Relaxed structures: Pm-3m KZnF3(100) on Pmna PdP2O6(010)

3 cells of KZnF3(100) on 1 of PdP2O6(010), with [010] along [001]; the film is strained by +3.6% and +2.8% in the plane and −2.0% along its normal. The learned potential PET-MAD placed the film on the substrate, for up to three pairs of terminations. DFT then relaxed up to 6 Å on each side of the interface, with the rest of the substrate held and the rest of the film rigid, and the same atoms of each slab alone.

The interface (45 F, 15 K, 60 O, 20 P, 10 Pd and 15 Zn atoms), relaxed in r2SCAN+rVV10:
165
Lattice="4.148 0 0 0 12.543 0 0 0 57.6" pbc="T T F"
O 3.577 1.114 6.948
O 2.644 5.205 7.021
O 1.051 3.144 7.083
P 0.037 2.129 7.798
P 2.053 4.141 7.829
O 3.125 3.135 8.464
O 0.863 1.599 9.005
O 1.225 4.637 9.05
Pd 0.08 0.106 9.957
Pd 2.007 6.159 9.951
O 2.776 7.687 11.088
O 3.44 11.132 11.095
O 3.34 1.437 11.192
O 2.895 4.84 11.209
O 1.038 3.137 11.523
O 1.035 9.409 11.491
P 4.144 2.166 12.228
P 2.08 4.105 12.231
P 2.069 8.413 12.186
P 0.002 10.401 12.189
O 3.108 9.408 12.881
O 3.111 3.134 12.963
O 0.767 1.421 13.266
O 1.307 4.851 13.266
O 1.307 7.692 13.266
O 0.767 11.122 13.266
Pd 0 0 14.443
Pd 2.074 6.271 14.443
O 3.381 1.421 15.62
O 2.841 4.851 15.62
O 2.841 7.692 15.62
O 3.381 11.122 15.62
O 1.037 3.136 15.968
O 1.037 9.407 15.968
P 0 2.156 16.671
P 2.074 4.116 16.671
P 2.074 8.427 16.671
P 0 10.387 16.671
O 3.111 3.136 17.375
O 3.111 9.407 17.375
O 0.767 1.421 17.722
O 1.307 4.851 17.722
O 1.307 7.692 17.722
O 0.767 11.122 17.722
Pd 0 0 18.899
Pd 2.074 6.271 18.899
O 3.381 1.421 20.076
O 2.841 4.851 20.076
O 2.841 7.692 20.076
O 3.381 11.122 20.076
O 1.037 3.136 20.424
O 1.037 9.407 20.424
P 0 2.156 21.127
P 2.074 4.116 21.127
P 2.074 8.427 21.127
P 0 10.387 21.127
O 3.111 3.136 21.831
O 3.111 9.407 21.831
O 0.767 1.421 22.178
O 1.307 4.851 22.178
O 1.307 7.692 22.178
O 0.767 11.122 22.178
Pd 0 0 23.355
Pd 2.074 6.271 23.355
O 2.844 7.705 24.503
O 3.347 11.122 24.5
O 3.419 1.403 24.596
O 2.816 4.883 24.602
O 1.018 9.415 24.83
O 1.044 3.144 24.953
P 2.057 8.438 25.546
P 4.125 10.389 25.549
P 0.014 2.152 25.657
P 2.075 4.131 25.664
O 3.118 3.139 26.348
O 3.09 9.413 26.263
O 1.256 7.691 26.572
O 0.768 11.135 26.583
O 0.738 1.445 26.761
O 1.353 4.832 26.773
Pd 4.077 12.47 27.841
Pd 2.079 6.384 27.864
O 2.831 7.87 28.878
O 3.246 11.025 28.851
O 0.961 9.454 29.339
P 2.011 8.464 30.027
P 4.054 10.446 30.017
O 3.032 9.461 30.748
O 1.322 7.498 30.895
O 0.586 11.428 30.875
F 3.016 3.214 32.847
F 0.921 1.221 32.873
Zn 0.942 3.213 32.947
F 0.964 5.204 32.886
Zn 0.99 7.359 32.891
Zn 0.898 11.61 32.878
F 3.102 7.353 33.005
F 0.946 9.484 32.951
F 2.938 11.618 32.987
K 3.018 9.49 34.748
K 2.996 1.125 34.774
K 3.037 5.301 34.781
F 0.942 3.21 34.908
F 1.003 7.33 34.868
F 0.886 11.648 34.86
Zn 0.942 3.218 36.841
Zn 0.954 7.399 36.816
F 0.943 9.491 36.821
Zn 0.932 11.582 36.812
F 3.003 11.576 36.847
F 0.938 1.125 36.866
F 3.016 3.219 36.862
F 0.947 5.31 36.865
F 3.031 7.406 36.852
K 3.017 1.128 38.79
F 0.943 3.219 38.79
K 3.017 5.309 38.79
F 0.943 7.4 38.79
K 3.017 9.49 38.79
F 0.943 11.581 38.79
F 0.943 1.128 40.767
Zn 0.943 3.219 40.767
F 3.017 3.219 40.767
F 0.943 5.309 40.767
Zn 0.943 7.4 40.767
F 3.017 7.4 40.767
F 0.943 9.49 40.767
Zn 0.943 11.581 40.767
F 3.017 11.581 40.767
K 3.017 1.128 42.744
F 0.943 3.219 42.744
K 3.017 5.309 42.744
F 0.943 7.4 42.744
K 3.017 9.49 42.744
F 0.943 11.581 42.744
F 0.943 1.128 44.722
Zn 0.943 3.219 44.722
F 3.017 3.219 44.722
F 0.943 5.309 44.722
Zn 0.943 7.4 44.722
F 3.017 7.4 44.722
F 0.943 9.49 44.722
Zn 0.943 11.581 44.722
F 3.017 11.581 44.722
K 3.015 1.124 46.645
K 3.015 5.305 46.645
K 3.015 9.486 46.645
F 0.942 3.218 46.695
F 0.942 7.399 46.695
F 0.942 11.58 46.695
F 0.94 1.128 48.626
F 3.013 3.216 48.626
F 0.94 5.309 48.626
F 3.013 7.397 48.626
F 0.94 9.49 48.626
F 3.013 11.578 48.626
Zn 0.938 3.217 48.684
Zn 0.938 7.398 48.684
Zn 0.938 11.579 48.684
K 3.015 1.126 50.412
K 3.015 5.307 50.412
K 3.015 9.488 50.412
F 0.938 3.218 50.63
F 0.938 7.399 50.63
F 0.938 11.58 50.63

The strained slab of Pm-3m KZnF3(100) alone (45 F, 15 K and 15 Zn atoms), relaxed in r2SCAN+rVV10:
75
Lattice="4.148 0 0 0 12.543 0 0 0 32" pbc="T T F"
F 0.94 1.14 7.116
F 3.014 3.23 7.101
F 0.94 5.321 7.116
F 3.014 7.411 7.101
F 0.94 9.502 7.116
F 3.014 11.592 7.101
Zn 0.94 3.23 7.175
Zn 0.94 7.411 7.175
Zn 0.94 11.592 7.175
K 3.016 1.139 9.048
K 3.016 5.32 9.049
K 3.016 9.501 9.05
F 0.941 3.23 9.119
F 0.94 7.411 9.119
F 0.941 11.592 9.119
F 0.942 1.139 11.078
Zn 0.942 3.229 11.092
F 3.016 3.229 11.077
F 0.942 5.32 11.078
Zn 0.942 7.411 11.092
F 3.016 7.411 11.078
F 0.942 9.501 11.078
Zn 0.942 11.592 11.092
F 3.016 11.591 11.077
K 3.018 1.139 13.056
F 0.944 3.229 13.056
K 3.018 5.32 13.056
F 0.944 7.41 13.056
K 3.018 9.501 13.056
F 0.944 11.591 13.056
F 0.944 1.139 15.034
Zn 0.944 3.229 15.034
F 3.018 3.229 15.034
F 0.944 5.32 15.034
Zn 0.944 7.41 15.034
F 3.018 7.41 15.034
F 0.944 9.501 15.034
Zn 0.944 11.591 15.034
F 3.018 11.591 15.034
K 3.018 1.139 17.011
F 0.944 3.229 17.011
K 3.018 5.32 17.011
F 0.944 7.41 17.011
K 3.018 9.501 17.011
F 0.944 11.591 17.011
F 0.944 1.139 18.988
Zn 0.944 3.229 18.988
F 3.018 3.229 18.988
F 0.944 5.32 18.988
Zn 0.944 7.41 18.988
F 3.018 7.41 18.988
F 0.944 9.501 18.988
Zn 0.944 11.591 18.988
F 3.018 11.591 18.988
K 3.016 1.134 20.911
K 3.016 5.315 20.911
K 3.016 9.496 20.911
F 0.943 3.228 20.962
F 0.943 7.409 20.962
F 0.943 11.59 20.962
F 0.941 1.138 22.893
F 3.014 3.227 22.893
F 0.941 5.319 22.893
F 3.014 7.408 22.893
F 0.941 9.5 22.893
F 3.014 11.589 22.893
Zn 0.94 3.228 22.951
Zn 0.94 7.409 22.951
Zn 0.94 11.59 22.951
K 3.016 1.136 24.679
K 3.016 5.317 24.679
K 3.016 9.498 24.679
F 0.939 3.229 24.896
F 0.939 7.41 24.896
F 0.939 11.591 24.896

The interface (45 F, 15 K, 60 O, 20 P, 10 Pd and 15 Zn atoms), relaxed in r2SCAN+rVV10:
165
Lattice="4.148 0 0 0 12.543 0 0 0 57.6" pbc="T T F"
O 3.577 1.114 6.778
O 1.051 3.144 6.914
O 2.644 5.205 6.852
P 0.037 2.129 7.628
P 2.053 4.141 7.659
O 3.125 3.135 8.294
O 0.863 1.599 8.836
O 1.225 4.637 8.881
Pd 0.08 0.106 9.788
Pd 2.007 6.159 9.781
O 2.776 7.687 10.918
O 3.44 11.132 10.926
O 3.34 1.437 11.023
O 2.895 4.84 11.039
O 1.035 9.409 11.322
O 1.038 3.137 11.354
P 2.069 8.413 12.017
P 0.002 10.401 12.02
P 4.144 2.166 12.059
P 2.08 4.105 12.062
O 3.108 9.408 12.712
O 3.111 3.134 12.793
O 0.767 1.421 13.097
O 1.307 4.851 13.097
O 1.307 7.692 13.097
O 0.767 11.122 13.097
Pd 0 0 14.274
Pd 2.074 6.271 14.274
O 3.381 1.421 15.451
O 2.841 4.851 15.451
O 2.841 7.692 15.451
O 3.381 11.122 15.451
O 1.037 3.136 15.798
O 1.037 9.407 15.798
P 0 2.156 16.502
P 2.074 4.116 16.502
P 2.074 8.427 16.502
P 0 10.387 16.502
O 3.111 3.136 17.205
O 3.111 9.407 17.205
O 0.767 1.421 17.553
O 1.307 4.851 17.553
O 1.307 7.692 17.553
O 0.767 11.122 17.553
Pd 0 0 18.73
Pd 2.074 6.271 18.73
O 3.381 1.421 19.907
O 2.841 4.851 19.907
O 2.841 7.692 19.907
O 3.381 11.122 19.907
O 1.037 3.136 20.255
O 1.037 9.407 20.255
P 0 2.156 20.958
P 2.074 4.116 20.958
P 2.074 8.427 20.958
P 0 10.387 20.958
O 3.111 3.136 21.661
O 3.111 9.407 21.661
O 0.767 1.421 22.009
O 1.307 4.851 22.009
O 1.307 7.692 22.009
O 0.767 11.122 22.009
Pd 0 0 23.186
Pd 2.074 6.271 23.186
O 2.854 7.71 24.316
O 3.352 11.127 24.336
O 3.411 1.4 24.422
O 2.804 4.882 24.443
O 1.022 9.417 24.648
O 1.036 3.137 24.79
P 2.062 8.438 25.359
P 4.131 10.385 25.379
P 0.004 2.143 25.49
P 2.065 4.124 25.502
O 3.093 9.408 26.083
O 3.111 3.13 26.183
O 1.256 7.678 26.372
O 0.779 11.116 26.419
O 0.724 1.429 26.592
O 1.348 4.82 26.617
Pd 2.101 6.394 27.667
Pd 4.094 12.444 27.688
O 2.872 7.903 28.621
O 3.289 11.011 28.732
O 0.99 9.423 29.188
P 2.051 8.409 29.822
P 4.099 10.412 29.897
O 3.058 9.397 30.582
O 1.46 7.398 30.701
O 0.558 11.328 30.862
F 0.701 1.112 33.063
F 0.673 5.005 33.066
K 2.812 7.211 33.129
F 0.715 9.267 33.054
K 2.655 11.404 33.051
K 2.762 3.039 33.253
Zn 0.681 0.946 34.969
F 2.759 0.938 35.043
Zn 0.692 5.124 34.978
F 0.698 7.202 35.028
Zn 0.69 9.309 34.956
F 2.768 9.311 35.037
F 0.678 11.409 34.987
F 0.688 3.039 35.127
F 2.763 5.128 35.053
K 2.765 7.219 36.943
F 0.692 9.315 36.94
K 2.763 11.396 36.93
F 0.687 0.912 36.953
K 2.763 3.033 36.973
F 0.69 5.149 36.958
Zn 0.69 0.945 38.91
F 2.764 0.945 38.91
F 0.69 3.035 38.91
Zn 0.69 5.125 38.91
F 2.764 5.125 38.91
F 0.69 7.216 38.91
Zn 0.69 9.306 38.91
F 2.764 9.306 38.91
F 0.69 11.397 38.91
F 0.69 0.945 40.887
K 2.764 3.035 40.887
F 0.69 5.125 40.887
K 2.764 7.216 40.887
F 0.69 9.306 40.887
K 2.764 11.397 40.887
Zn 0.69 0.945 42.865
F 2.764 0.945 42.865
F 0.69 3.035 42.865
Zn 0.69 5.125 42.865
F 2.764 5.125 42.865
F 0.69 7.216 42.865
Zn 0.69 9.306 42.865
F 2.764 9.306 42.865
F 0.69 11.397 42.865
F 0.69 0.945 44.842
K 2.764 3.035 44.842
F 0.69 5.125 44.842
K 2.764 7.216 44.842
F 0.69 9.306 44.842
K 2.764 11.397 44.842
Zn 0.686 0.945 46.811
F 2.761 0.944 46.813
F 0.685 3.036 46.811
Zn 0.686 5.126 46.811
F 2.761 5.125 46.813
F 0.685 7.217 46.811
Zn 0.686 9.307 46.811
F 2.761 9.306 46.813
F 0.685 11.398 46.811
F 0.686 0.943 48.782
F 0.686 5.124 48.782
F 0.686 9.305 48.782
K 2.758 3.034 48.86
K 2.758 7.215 48.86
K 2.758 11.396 48.86
Zn 0.681 0.945 50.737
Zn 0.681 5.126 50.737
Zn 0.681 9.307 50.737
F 2.757 0.946 50.794
F 0.68 3.035 50.783
F 2.757 5.127 50.794
F 0.68 7.216 50.783
F 2.757 9.308 50.794
F 0.68 11.397 50.783

The strained slab of Pm-3m KZnF3(100) alone (45 F, 15 K and 15 Zn atoms), relaxed in r2SCAN+rVV10:
75
Lattice="4.148 0 0 0 12.543 0 0 0 32" pbc="T T F"
F 0.689 0.942 7.105
F 0.689 5.123 7.105
F 0.689 9.304 7.105
K 2.763 3.03 7.322
K 2.763 7.211 7.322
K 2.763 11.392 7.322
Zn 0.689 0.942 9.049
Zn 0.689 5.123 9.049
Zn 0.689 9.304 9.049
F 2.764 0.94 9.106
F 0.689 3.033 9.106
F 2.764 5.121 9.106
F 0.689 7.214 9.106
F 2.764 9.302 9.106
F 0.689 11.395 9.106
F 0.691 0.941 11.037
F 0.691 5.122 11.037
F 0.691 9.303 11.037
K 2.766 3.032 11.089
K 2.766 7.213 11.089
K 2.766 11.394 11.088
Zn 0.693 0.943 13.011
F 2.767 0.943 13.011
F 0.693 3.034 13.011
Zn 0.693 5.124 13.011
F 2.767 5.124 13.011
F 0.693 7.215 13.011
Zn 0.693 9.305 13.011
F 2.767 9.305 13.011
F 0.693 11.396 13.011
F 0.693 0.943 14.988
K 2.767 3.034 14.988
F 0.693 5.124 14.988
K 2.767 7.215 14.988
F 0.693 9.305 14.988
K 2.767 11.396 14.988
Zn 0.693 0.943 16.965
F 2.767 0.943 16.965
F 0.693 3.034 16.965
Zn 0.693 5.124 16.965
F 2.767 5.124 16.965
F 0.693 7.215 16.965
Zn 0.693 9.305 16.965
F 2.767 9.305 16.965
F 0.693 11.396 16.965
F 0.693 0.943 18.943
K 2.767 3.034 18.943
F 0.693 5.124 18.943
K 2.767 7.215 18.943
F 0.693 9.305 18.943
K 2.767 11.396 18.943
Zn 0.689 0.944 20.912
F 2.764 0.942 20.914
F 0.688 3.034 20.912
Zn 0.689 5.125 20.912
F 2.764 5.123 20.914
F 0.688 7.215 20.912
Zn 0.689 9.306 20.912
F 2.764 9.304 20.914
F 0.688 11.396 20.912
F 0.689 0.942 22.882
F 0.689 5.123 22.882
F 0.689 9.304 22.882
K 2.761 3.032 22.96
K 2.761 7.213 22.96
K 2.761 11.394 22.96
Zn 0.684 0.944 24.838
Zn 0.684 5.125 24.838
Zn 0.684 9.306 24.838
F 2.76 0.945 24.895
F 0.683 3.034 24.883
F 2.76 5.126 24.895
F 0.683 7.215 24.883
F 2.76 9.307 24.895
F 0.683 11.396 24.883
